Relaxed crystal structures

Ga3O3(AsO4) (R3m), relaxed in r2SCANh:
{"group": "R3m", "cell": {"a": 7.997, "c": 6.825}, "sites": [["Ga", "9b", 0.1281, 0.8719, 0], ["As", "3a", 0, 0, 0.5891], ["O", "3a", 0, 0, 0.8404], ["O", "9b", 0.2064, 0.7936, 0.7749], ["O", "9b", 0.2171, 0.7829, 0.2038]]}

BiGa17O18(AsO4)6 (P1), relaxed in r2SCANh:
{"group": "P1", "cell": {"a": 9.626, "b": 10.409, "c": 9.53, "alpha": 63.67, "beta": 64.99, "gamma": 76.31}, "sites": [["Bi", "1a", 0.5105, 0.3887, 0.0008], ["Ga", "1a", 0.0173, 0.579, 0.6931], ["Ga", "1a", 0.8149, 0.3803, 0.3], ["Ga", "1a", 0.0047, 0.377, 0.4974], ["Ga", "1a", 0.5188, 0.5942, 0.1952], ["Ga", "1a", 0.3085, 0.3706, 0.8018], ["Ga", "1a", 0.3332, 0.7091, 0.5072], ["Ga", "1a", 0.8551, 0.9108, 0.1945], ["Ga", "1a", 0.6536, 0.7277, 0.7993], ["Ga", "1a", 0.8364, 0.7169, -0.0005], ["Ga", "1a", 0.3498, 0.906, 0.6977], ["Ga", "1a", 0.1479, 0.7035, 0.308], ["Ga", "1a", 0.1778, 0.0353, 0.002], ["Ga", "1a", 0.6889, 0.25, 0.6813], ["Ga", "1a", 0.4801, 0.0363, 0.3141], ["Ga", "1a", 0.6693, 0.0484, 0.4964], ["Ga", "1a", 0.1751, 0.2404, 0.1942], ["Ga", "1a", 0.9861, 0.0427, 0.8043], ["As", "1a", 0.8768, 0.2642, -0.0043], ["As", "1a", 0.3632, 0.2772, 0.4845], ["As", "1a", 0.6929, 0.6068, 0.506], ["As", "1a", 0.1863, 0.6023, 0.0041], ["As", "1a", 0.5364, 0.949, -0.0011], ["As", "1a", 0.0205, 0.9351, 0.5074], ["O", "1a", 0.9647, 0.1006, -0.0003], ["O", "1a", 0.2027, 0.2136, -0.0044], ["O", "1a", 0.6894, 0.0095, 0.3107], ["O", "1a", 0.895, 0.2165, 0.6852], ["O", "1a", 0.7121, 0.2418, -0.0041], ["O", "1a", 0.9836, 0.3834, 0.8191], ["O", "1a", 0.8657, 0.2745, 0.1676], ["O", "1a", 0.452, 0.1129, 0.4876], ["O", "1a", 0.702, 0.2241, 0.4899], ["O", "1a", 0.1913, 0.0087, 0.8079], ["O", "1a", 0.3745, 0.1984, 0.2041], ["O", "1a", 0.1904, 0.2701, 0.4925], ["O", "1a", 0.4723, 0.3951, 0.3034], ["O", "1a", 0.3628, 0.2783, 0.6564], ["O", "1a", 0.7805, 0.4427, 0.5027], ["O", "1a", 0.0338, 0.5506, 0.5007], ["O", "1a", 0.5144, 0.3436, 0.7911], ["O", "1a", 0.7217, 0.5553, 0.1934], ["O", "1a", 0.5251, 0.6104, 0.4951], ["O", "1a", 0.8133, 0.7196, 0.3352], ["O", "1a", 0.6812, 0.603, 0.6873], ["O", "1a", 0.2584, 0.4354, 0.0013], ["O", "1a", 0.5199, 0.6067, -0.0036], ["O", "1a", 0.0137, 0.3446, 0.3095], ["O", "1a", 0.2215, 0.5499, 0.6908], ["O", "1a", 0.0128, 0.6038, 0.0095], ["O", "1a", 0.3022, 0.7137, 0.826], ["O", "1a", 0.1928, 0.5954, 0.178], ["O", "1a", 0.6327, 0.7909, -0.0055], ["O", "1a", 0.8754, 0.8882, -0.0005], ["O", "1a", 0.348, 0.6816, 0.315], ["O", "1a", 0.5522, 0.8929, 0.688], ["O", "1a", 0.3648, 0.9365, 0.007], ["O", "1a", 0.6465, 0.0615, 0.8189], ["O", "1a", 0.5405, 0.9395, 0.1743], ["O", "1a", 0.1092, 0.7722, 0.5044], ["O", "1a", 0.3654, 0.8832, 0.5041], ["O", "1a", 0.8531, 0.6763, 0.8111], ["O", "1a", 0.0617, 0.8773, 0.1912], ["O", "1a", 0.8422, 0.9275, 0.5284], ["O", "1a", 0.1185, 0.052, 0.3228], ["O", "1a", 0.0351, 0.9364, 0.6734]]}

Ga17As7O42 (P1), no spin, relaxed in r2SCANh:
{"group": "P1", "cell": {"a": 9.506, "b": 10.399, "c": 9.5, "alpha": 63.76, "beta": 65.31, "gamma": 76.66}, "sites": [["As", "1a", 0.5105, 0.3887, 0.0008], ["Ga", "1a", 0.0059, 0.6133, 0.6986], ["Ga", "1a", 0.8025, 0.4114, 0.3063], ["Ga", "1a", 0.0026, 0.4119, 0.4971], ["Ga", "1a", 0.5122, 0.6228, 0.194], ["Ga", "1a", 0.2989, 0.405, 0.8111], ["Ga", "1a", 0.3296, 0.74, 0.5116], ["Ga", "1a", 0.8499, 0.9412, 0.2007], ["Ga", "1a", 0.6381, 0.7493, 0.8143], ["Ga", "1a", 0.8362, 0.7451, 0.0034], ["Ga", "1a", 0.3473, 0.9416, 0.7001], ["Ga", "1a", 0.1447, 0.738, 0.3114], ["Ga", "1a", 0.1717, 0.0716, 0.004], ["Ga", "1a", 0.69, 0.2772, 0.6898], ["Ga", "1a", 0.4787, 0.0681, 0.316], ["Ga", "1a", 0.6678, 0.0793, 0.5009], ["Ga", "1a", 0.1725, 0.2796, 0.1946], ["Ga", "1a", 0.9799, 0.0722, 0.8106], ["As", "1a", 0.8559, 0.2963, 0.002], ["As", "1a", 0.363, 0.3103, 0.4919], ["As", "1a", 0.6887, 0.6365, 0.5138], ["As", "1a", 0.1901, 0.6338, 0.0057], ["As", "1a", 0.5358, 0.9777, 0.0026], ["As", "1a", 0.0279, 0.9714, 0.5056], ["O", "1a", 0.9505, 0.1357, 0.0039], ["O", "1a", 0.1875, 0.25, 0.0037], ["O", "1a", 0.6851, 0.0418, 0.3144], ["O", "1a", 0.8971, 0.2489, 0.6875], ["O", "1a", 0.6901, 0.2662, -0.0018], ["O", "1a", 0.9585, 0.4197, 0.8277], ["O", "1a", 0.8362, 0.3049, 0.1777], ["O", "1a", 0.4454, 0.1443, 0.493], ["O", "1a", 0.6943, 0.2544, 0.5009], ["O", "1a", 0.1863, 0.0448, 0.8109], ["O", "1a", 0.3916, 0.24, 0.1796], ["O", "1a", 0.1944, 0.3111, 0.4793], ["O", "1a", 0.4827, 0.4234, 0.3192], ["O", "1a", 0.354, 0.3059, 0.6715], ["O", "1a", 0.7739, 0.4713, 0.5118], ["O", "1a", 0.0288, 0.5845, 0.5044], ["O", "1a", 0.5079, 0.3574, 0.8234], ["O", "1a", 0.718, 0.5886, 0.1976], ["O", "1a", 0.5135, 0.6297, 0.5207], ["O", "1a", 0.8038, 0.7503, 0.3374], ["O", "1a", 0.6884, 0.6335, 0.6891], ["O", "1a", 0.2656, 0.4665, 0.0045], ["O", "1a", 0.498, 0.6364, 0.0047], ["O", "1a", 0.0055, 0.3751, 0.3125], ["O", "1a", 0.2126, 0.5801, 0.6966], ["O", "1a", 0.0164, 0.6314, 0.0054], ["O", "1a", 0.2983, 0.7501, 0.8256], ["O", "1a", 0.1775, 0.629, 0.1866], ["O", "1a", 0.6268, 0.8185, 0.0023], ["O", "1a", 0.8737, 0.9162, 0.0059], ["O", "1a", 0.3459, 0.7132, 0.3185], ["O", "1a", 0.553, 0.9241, 0.6911], ["O", "1a", 0.3626, 0.9766, 0.0022], ["O", "1a", 0.6548, 0.0876, 0.8255], ["O", "1a", 0.5345, 0.9688, 0.1806], ["O", "1a", 0.1086, 0.8061, 0.5063], ["O", "1a", 0.3644, 0.9153, 0.5068], ["O", "1a", 0.8458, 0.7135, 0.8128], ["O", "1a", 0.058, 0.9145, 0.1959], ["O", "1a", 0.8549, 0.9751, 0.5031], ["O", "1a", 0.1467, 0.0859, 0.3321], ["O", "1a", 0.0297, 0.9653, 0.6814]]}

Ga18O18(AsO4)5(PO4) (P1), relaxed in r2SCANh:
{"group": "P1", "cell": {"a": 9.487, "b": 10.179, "c": 9.487, "alpha": 64.35, "beta": 65.53, "gamma": 76.94}, "sites": [["Ga", "1a", 0.5044, 0.3756, 0], ["Ga", "1a", 0.0056, 0.5762, 0.6991], ["Ga", "1a", 0.8054, 0.3764, 0.3], ["Ga", "1a", -0.0051, 0.379, 0.4966], ["Ga", "1a", 0.5088, 0.5836, 0.1925], ["Ga", "1a", 0.3065, 0.3782, 0.8093], ["Ga", "1a", 0.3265, 0.7097, 0.5027], ["Ga", "1a", 0.8404, 0.9192, 0.1926], ["Ga", "1a", 0.6371, 0.7107, 0.8081], ["Ga", "1a", 0.8291, 0.7132, -0.0002], ["Ga", "1a", 0.34, 0.9175, 0.6944], ["Ga", "1a", 0.1345, 0.7121, 0.3106], ["Ga", "1a", 0.1608, 0.047, 0.001], ["Ga", "1a", 0.6766, 0.2509, 0.6875], ["Ga", "1a", 0.469, 0.0426, 0.3104], ["Ga", "1a", 0.6617, 0.0434, 0.5016], ["Ga", "1a", 0.1796, 0.2499, 0.1916], ["Ga", "1a", 0.9688, 0.0477, 0.8077], ["P", "1a", 0.8559, 0.2745, -0.0004], ["As", "1a", 0.3547, 0.2767, 0.5], ["As", "1a", 0.6874, 0.6088, 0.4998], ["As", "1a", 0.1873, 0.6082, 0.0027], ["As", "1a", 0.5205, 0.9436, -0.0014], ["As", "1a", 0.0225, 0.9423, 0.5012], ["O", "1a", 0.933, 0.1193, 0.0005], ["O", "1a", 0.1947, 0.2208, 0.0005], ["O", "1a", 0.674, 0.0141, 0.3116], ["O", "1a", 0.8823, 0.2214, 0.6873], ["O", "1a", 0.6961, 0.2786, -0.0007], ["O", "1a", 0.9599, 0.3832, 0.8413], ["O", "1a", 0.854, 0.2789, 0.1575], ["O", "1a", 0.4362, 0.1077, 0.5026], ["O", "1a", 0.6934, 0.2214, 0.4949], ["O", "1a", 0.1732, 0.018, 0.8107], ["O", "1a", 0.387, 0.2208, 0.1893], ["O", "1a", 0.1825, 0.2737, 0.4981], ["O", "1a", 0.4744, 0.3875, 0.3251], ["O", "1a", 0.3583, 0.2733, 0.6738], ["O", "1a", 0.7722, 0.442, 0.4972], ["O", "1a", 0.0233, 0.5524, 0.5038], ["O", "1a", 0.5128, 0.3464, 0.8111], ["O", "1a", 0.7154, 0.5554, 0.1906], ["O", "1a", 0.5134, 0.6028, 0.5038], ["O", "1a", 0.8045, 0.7228, 0.3254], ["O", "1a", 0.6904, 0.6043, 0.6743], ["O", "1a", 0.2737, 0.4418, 0.0007], ["O", "1a", 0.5243, 0.5544, 0.0005], ["O", "1a", 0.0089, 0.3463, 0.3066], ["O", "1a", 0.2128, 0.5515, 0.6939], ["O", "1a", 0.015, 0.6052, 0.001], ["O", "1a", 0.3044, 0.7226, 0.8291], ["O", "1a", 0.1855, 0.6035, 0.1794], ["O", "1a", 0.6052, 0.7758, -0.0003], ["O", "1a", 0.8577, 0.8909, 0], ["O", "1a", 0.3416, 0.6808, 0.3105], ["O", "1a", 0.5481, 0.8869, 0.6916], ["O", "1a", 0.3475, 0.9381, 0.0001], ["O", "1a", 0.6384, 0.0555, 0.8226], ["O", "1a", 0.5237, 0.9401, 0.1725], ["O", "1a", 0.1047, 0.7742, 0.501], ["O", "1a", 0.3574, 0.8859, 0.5025], ["O", "1a", 0.8428, 0.6816, 0.8095], ["O", "1a", 0.0468, 0.89, 0.1905], ["O", "1a", 0.8505, 0.94, 0.4986], ["O", "1a", 0.1428, 0.0544, 0.3273], ["O", "1a", 0.0235, 0.938, 0.6764]]}

LiNO3 (R-3c), no spin, relaxed in r2SCANh:
{"group": "R-3c", "cell": {"a": 4.66, "c": 14.954}, "sites": [["Li", "6b", 0, 0, 0], ["N", "6a", 0, 0, 0.25], ["O", "18e", 0.2669, 0, 0.25]]}

ScGa17O18(AsO4)6 (P1), relaxed in r2SCANh:
{"group": "P1", "cell": {"a": 9.56, "b": 10.3, "c": 9.475, "alpha": 64.16, "beta": 65.35, "gamma": 76.64}, "sites": [["Sc", "1a", 0.498, 0.379, 0.0182], ["Ga", "1a", 0.0166, 0.5795, 0.6929], ["Ga", "1a", 0.8183, 0.3788, 0.3039], ["Ga", "1a", 0.0019, 0.375, 0.506], ["Ga", "1a", 0.5159, 0.5863, 0.1898], ["Ga", "1a", 0.3175, 0.3756, 0.8019], ["Ga", "1a", 0.3343, 0.7072, 0.5081], ["Ga", "1a", 0.8495, 0.9134, 0.1911], ["Ga", "1a", 0.6533, 0.7188, 0.801], ["Ga", "1a", 0.8341, 0.7108, 0.0058], ["Ga", "1a", 0.3474, 0.9112, 0.695], ["Ga", "1a", 0.1481, 0.7074, 0.3077], ["Ga", "1a", 0.1714, 0.0372, 0.007], ["Ga", "1a", 0.6817, 0.2501, 0.6877], ["Ga", "1a", 0.48, 0.0385, 0.3119], ["Ga", "1a", 0.6683, 0.0441, 0.5035], ["Ga", "1a", 0.1767, 0.243, 0.1914], ["Ga", "1a", 0.9843, 0.0452, 0.8041], ["As", "1a", 0.8737, 0.2723, -0.0014], ["As", "1a", 0.3633, 0.2778, 0.4867], ["As", "1a", 0.6954, 0.6077, 0.5011], ["As", "1a", 0.1896, 0.6046, 0.0041], ["As", "1a", 0.5315, 0.9443, -0.0007], ["As", "1a", 0.0242, 0.9388, 0.5013], ["O", "1a", 0.9518, 0.1046, 0.0014], ["O", "1a", 0.2072, 0.2173, -0.0103], ["O", "1a", 0.6874, 0.0119, 0.3122], ["O", "1a", 0.8854, 0.2177, 0.6946], ["O", "1a", 0.6958, 0.2721, 0.0151], ["O", "1a", 0.9824, 0.3835, 0.8154], ["O", "1a", 0.889, 0.277, 0.1632], ["O", "1a", 0.4482, 0.1097, 0.4967], ["O", "1a", 0.7044, 0.2219, 0.4911], ["O", "1a", 0.1887, 0.0125, 0.8114], ["O", "1a", 0.3757, 0.2029, 0.2047], ["O", "1a", 0.1832, 0.2641, 0.5188], ["O", "1a", 0.4622, 0.3893, 0.2929], ["O", "1a", 0.3877, 0.2983, 0.6373], ["O", "1a", 0.7803, 0.4416, 0.5], ["O", "1a", 0.0339, 0.553, 0.4981], ["O", "1a", 0.5187, 0.3437, 0.8098], ["O", "1a", 0.7177, 0.5492, 0.1947], ["O", "1a", 0.5198, 0.6018, 0.513], ["O", "1a", 0.805, 0.7201, 0.319], ["O", "1a", 0.7057, 0.6088, 0.6701], ["O", "1a", 0.2714, 0.4383, 0.0027], ["O", "1a", 0.5316, 0.576, -0.0092], ["O", "1a", 0.0197, 0.3438, 0.3146], ["O", "1a", 0.2197, 0.5513, 0.6955], ["O", "1a", 0.0118, 0.5973, 0.0233], ["O", "1a", 0.2965, 0.7196, 0.8227], ["O", "1a", 0.2058, 0.6034, 0.1714], ["O", "1a", 0.6214, 0.7807, -0.0014], ["O", "1a", 0.8722, 0.8885, -0.0062], ["O", "1a", 0.3515, 0.6769, 0.3155], ["O", "1a", 0.551, 0.887, 0.6922], ["O", "1a", 0.3547, 0.93, 0.0201], ["O", "1a", 0.6353, 0.0575, 0.8147], ["O", "1a", 0.5488, 0.9445, 0.1652], ["O", "1a", 0.112, 0.7734, 0.5012], ["O", "1a", 0.3674, 0.8843, 0.4998], ["O", "1a", 0.8549, 0.6775, 0.8132], ["O", "1a", 0.0545, 0.8791, 0.1925], ["O", "1a", 0.8445, 0.9263, 0.5285], ["O", "1a", 0.1214, 0.0524, 0.313], ["O", "1a", 0.0461, 0.9478, 0.6602]]}

Ga17O16(AsPO6)(AsO4)5 (P1), relaxed in r2SCANh:
{"group": "P1", "cell": {"a": 9.45, "b": 10.404, "c": 9.483, "alpha": 63.82, "beta": 65.5, "gamma": 77.03}, "sites": [["P", "1a", 0.5259, 0.3333, -0.0034], ["Ga", "1a", 0.0047, 0.5826, 0.6948], ["Ga", "1a", 0.8029, 0.3797, 0.3024], ["Ga", "1a", 0.0068, 0.381, 0.4916], ["Ga", "1a", 0.5131, 0.5889, 0.1882], ["Ga", "1a", 0.3011, 0.375, 0.8102], ["Ga", "1a", 0.3324, 0.7055, 0.5099], ["Ga", "1a", 0.8522, 0.9076, 0.1976], ["Ga", "1a", 0.6374, 0.7139, 0.8137], ["Ga", "1a", 0.8405, 0.7117, 0.0004], ["Ga", "1a", 0.3507, 0.9095, 0.697], ["Ga", "1a", 0.1492, 0.7065, 0.3064], ["Ga", "1a", 0.1752, 0.04, -0.0003], ["Ga", "1a", 0.6957, 0.242, 0.686], ["Ga", "1a", 0.4824, 0.0336, 0.3129], ["Ga", "1a", 0.6726, 0.0462, 0.4974], ["Ga", "1a", 0.177, 0.2515, 0.1878], ["Ga", "1a", 0.9835, 0.0395, 0.8062], ["As", "1a", 0.855, 0.2633, -0.0014], ["As", "1a", 0.3681, 0.278, 0.4908], ["As", "1a", 0.6909, 0.6028, 0.5118], ["As", "1a", 0.1955, 0.6, 0.0024], ["As", "1a", 0.5407, 0.9433, -0.0014], ["As", "1a", 0.0377, 0.9424, 0.4977], ["O", "1a", 0.9511, 0.1046, 0], ["O", "1a", 0.1882, 0.2182, 0.0008], ["O", "1a", 0.6887, 0.0089, 0.311], ["O", "1a", 0.9023, 0.2165, 0.683], ["O", "1a", 0.6882, 0.2254, -0.0049], ["O", "1a", 0.9508, 0.3896, 0.8233], ["O", "1a", 0.8301, 0.2735, 0.1747], ["O", "1a", 0.4476, 0.1121, 0.4895], ["O", "1a", 0.6966, 0.2216, 0.4979], ["O", "1a", 0.1904, 0.0145, 0.8063], ["O", "1a", 0.408, 0.2098, 0.1624], ["O", "1a", 0.1997, 0.2816, 0.4735], ["O", "1a", 0.4896, 0.3908, 0.3203], ["O", "1a", 0.3598, 0.2739, 0.6711], ["O", "1a", 0.7757, 0.4378, 0.5101], ["O", "1a", 0.0309, 0.5539, 0.4998], ["O", "1a", 0.5143, 0.3153, 0.8341], ["O", "1a", 0.7199, 0.5562, 0.1936], ["O", "1a", 0.5112, 0.5896, 0.5319], ["O", "1a", 0.8002, 0.7176, 0.3304], ["O", "1a", 0.7002, 0.6054, 0.6799], ["O", "1a", 0.2683, 0.4337, 0.0002], ["O", "1a", 0.4891, 0.6093, 0.0013], ["O", "1a", 0.007, 0.3413, 0.3095], ["O", "1a", 0.2118, 0.5467, 0.6938], ["O", "1a", 0.0197, 0.5974, 0.0032], ["O", "1a", 0.2976, 0.7194, 0.8201], ["O", "1a", 0.1762, 0.5955, 0.186], ["O", "1a", 0.6301, 0.7843, 0], ["O", "1a", 0.8781, 0.8837, 0.0015], ["O", "1a", 0.3503, 0.68, 0.3156], ["O", "1a", 0.5578, 0.8917, 0.6871], ["O", "1a", 0.3658, 0.9448, -0.0016], ["O", "1a", 0.661, 0.0523, 0.8203], ["O", "1a", 0.5394, 0.9358, 0.1763], ["O", "1a", 0.1135, 0.7763, 0.4999], ["O", "1a", 0.37, 0.8809, 0.5035], ["O", "1a", 0.8477, 0.6831, 0.8089], ["O", "1a", 0.0612, 0.8829, 0.1918], ["O", "1a", 0.8662, 0.9524, 0.4868], ["O", "1a", 0.1629, 0.0573, 0.3288], ["O", "1a", 0.0355, 0.9333, 0.6766]]}

Ga17SbO18(AsO4)6 (P1), relaxed in r2SCANh:
{"group": "P1", "cell": {"a": 9.539, "b": 10.415, "c": 9.509, "alpha": 63.74, "beta": 65.27, "gamma": 76.65}, "sites": [["Sb", "1a", 0.5191, 0.3764, -0.0023], ["Ga", "1a", 0.0133, 0.5791, 0.6959], ["Ga", "1a", 0.8113, 0.3797, 0.2989], ["Ga", "1a", 0.0075, 0.3794, 0.4933], ["Ga", "1a", 0.5174, 0.5954, 0.191], ["Ga", "1a", 0.3084, 0.372, 0.8034], ["Ga", "1a", 0.3343, 0.7091, 0.5082], ["Ga", "1a", 0.8568, 0.9096, 0.1955], ["Ga", "1a", 0.6461, 0.7238, 0.8062], ["Ga", "1a", 0.8416, 0.7139, -0.0011], ["Ga", "1a", 0.352, 0.91, 0.6953], ["Ga", "1a", 0.1486, 0.7058, 0.3089], ["Ga", "1a", 0.1789, 0.0391, 0.0009], ["Ga", "1a", 0.694, 0.2479, 0.6837], ["Ga", "1a", 0.4846, 0.037, 0.3112], ["Ga", "1a", 0.6729, 0.049, 0.4958], ["Ga", "1a", 0.1787, 0.2442, 0.1931], ["Ga", "1a", 0.9875, 0.0413, 0.805], ["As", "1a", 0.8661, 0.2605, -0.003], ["As", "1a", 0.3669, 0.2787, 0.4856], ["As", "1a", 0.6947, 0.6062, 0.5066], ["As", "1a", 0.1922, 0.6037, 0.0019], ["As", "1a", 0.5412, 0.9479, -0.002], ["As", "1a", 0.0291, 0.9372, 0.5047], ["O", "1a", 0.9641, 0.1012, -0.0005], ["O", "1a", 0.1978, 0.2187, -0.0019], ["O", "1a", 0.6916, 0.0082, 0.3115], ["O", "1a", 0.9018, 0.2163, 0.6817], ["O", "1a", 0.7056, 0.2239, -0.0063], ["O", "1a", 0.9674, 0.3857, 0.8231], ["O", "1a", 0.8451, 0.2725, 0.1716], ["O", "1a", 0.4531, 0.1144, 0.486], ["O", "1a", 0.7011, 0.2245, 0.4933], ["O", "1a", 0.1935, 0.0125, 0.8063], ["O", "1a", 0.389, 0.2056, 0.1872], ["O", "1a", 0.197, 0.2761, 0.4792], ["O", "1a", 0.4808, 0.3959, 0.3104], ["O", "1a", 0.3596, 0.2747, 0.6638], ["O", "1a", 0.781, 0.4415, 0.5055], ["O", "1a", 0.0347, 0.5514, 0.5014], ["O", "1a", 0.515, 0.3353, 0.8057], ["O", "1a", 0.723, 0.5564, 0.192], ["O", "1a", 0.5224, 0.6036, 0.5055], ["O", "1a", 0.8133, 0.7184, 0.3322], ["O", "1a", 0.687, 0.6054, 0.6845], ["O", "1a", 0.2739, 0.4374, 0.001], ["O", "1a", 0.5011, 0.6131, -0.0014], ["O", "1a", 0.0128, 0.3441, 0.3065], ["O", "1a", 0.22, 0.548, 0.6929], ["O", "1a", 0.0201, 0.5978, 0.0023], ["O", "1a", 0.3005, 0.7191, 0.8214], ["O", "1a", 0.1821, 0.5988, 0.1817], ["O", "1a", 0.6338, 0.789, -0.0036], ["O", "1a", 0.8804, 0.8848, 0.0003], ["O", "1a", 0.3496, 0.6832, 0.3148], ["O", "1a", 0.5559, 0.8947, 0.687], ["O", "1a", 0.3677, 0.943, 0.002], ["O", "1a", 0.6558, 0.0585, 0.8187], ["O", "1a", 0.5424, 0.9379, 0.1752], ["O", "1a", 0.1119, 0.7724, 0.5054], ["O", "1a", 0.3691, 0.8846, 0.5019], ["O", "1a", 0.8508, 0.6787, 0.8104], ["O", "1a", 0.0636, 0.8814, 0.1929], ["O", "1a", 0.853, 0.9366, 0.5131], ["O", "1a", 0.1403, 0.0519, 0.3257], ["O", "1a", 0.0374, 0.934, 0.6761]]}

Ga17AlO18(AsO4)6 (P1), relaxed in r2SCANh:
{"group": "P1", "cell": {"a": 9.476, "b": 10.187, "c": 9.507, "alpha": 64.39, "beta": 65.61, "gamma": 76.94}, "sites": [["Al", "1a", 0.5024, 0.3735, 0.0001], ["Ga", "1a", 0.0169, 0.5804, 0.6923], ["Ga", "1a", 0.8116, 0.3748, 0.3082], ["Ga", "1a", 0.004, 0.3756, 0.5002], ["Ga", "1a", 0.5166, 0.5797, 0.1897], ["Ga", "1a", 0.3136, 0.376, 0.808], ["Ga", "1a", 0.3381, 0.7087, 0.4994], ["Ga", "1a", 0.8496, 0.9147, 0.1916], ["Ga", "1a", 0.6432, 0.7062, 0.8103], ["Ga", "1a", 0.8391, 0.7069, 0.0003], ["Ga", "1a", 0.3503, 0.9151, 0.6918], ["Ga", "1a", 0.1452, 0.7099, 0.3077], ["Ga", "1a", 0.1699, 0.0438, -0.0002], ["Ga", "1a", 0.6827, 0.2477, 0.6932], ["Ga", "1a", 0.4778, 0.0432, 0.3071], ["Ga", "1a", 0.6709, 0.0415, 0.5005], ["Ga", "1a", 0.1856, 0.2477, 0.1923], ["Ga", "1a", 0.9775, 0.0422, 0.8082], ["As", "1a", 0.8601, 0.2752, 0.0002], ["As", "1a", 0.3637, 0.2735, 0.5016], ["As", "1a", 0.6973, 0.607, 0.4995], ["As", "1a", 0.1989, 0.6063, -0.0001], ["As", "1a", 0.5299, 0.9394, 0.0001], ["As", "1a", 0.0314, 0.9408, 0.4991], ["O", "1a", 0.9425, 0.1069, 0.0001], ["O", "1a", 0.1996, 0.22, 0.0004], ["O", "1a", 0.6837, 0.0128, 0.3092], ["O", "1a", 0.89, 0.2189, 0.6911], ["O", "1a", 0.6857, 0.279, 0.0001], ["O", "1a", 0.9807, 0.3851, 0.8259], ["O", "1a", 0.8644, 0.2686, 0.1747], ["O", "1a", 0.4465, 0.1057, 0.5007], ["O", "1a", 0.7001, 0.2178, 0.5011], ["O", "1a", 0.1835, 0.0135, 0.8096], ["O", "1a", 0.3946, 0.2213, 0.1861], ["O", "1a", 0.1915, 0.2699, 0.4998], ["O", "1a", 0.4829, 0.3852, 0.3283], ["O", "1a", 0.3665, 0.2681, 0.6763], ["O", "1a", 0.7804, 0.439, 0.4997], ["O", "1a", 0.0338, 0.552, 0.4996], ["O", "1a", 0.5185, 0.3447, 0.8144], ["O", "1a", 0.7241, 0.5511, 0.1898], ["O", "1a", 0.5235, 0.6008, 0.5032], ["O", "1a", 0.8145, 0.719, 0.3242], ["O", "1a", 0.7021, 0.6035, 0.6722], ["O", "1a", 0.2878, 0.4395, -0.0001], ["O", "1a", 0.5321, 0.5461, 0], ["O", "1a", 0.0184, 0.3451, 0.3093], ["O", "1a", 0.2243, 0.5514, 0.6909], ["O", "1a", 0.0267, 0.5991, 0], ["O", "1a", 0.3151, 0.7199, 0.8254], ["O", "1a", 0.199, 0.6035, 0.1743], ["O", "1a", 0.6122, 0.7712, 0.0001], ["O", "1a", 0.8676, 0.8835, -0.0002], ["O", "1a", 0.3517, 0.6786, 0.3088], ["O", "1a", 0.5576, 0.8844, 0.6909], ["O", "1a", 0.3568, 0.9369, -0.0003], ["O", "1a", 0.6489, 0.0516, 0.8265], ["O", "1a", 0.5325, 0.9358, 0.174], ["O", "1a", 0.1142, 0.7726, 0.4998], ["O", "1a", 0.3672, 0.8852, 0.4996], ["O", "1a", 0.8507, 0.6782, 0.8101], ["O", "1a", 0.0568, 0.8866, 0.1901], ["O", "1a", 0.8594, 0.9373, 0.497], ["O", "1a", 0.1519, 0.052, 0.3256], ["O", "1a", 0.0327, 0.9365, 0.6737]]}
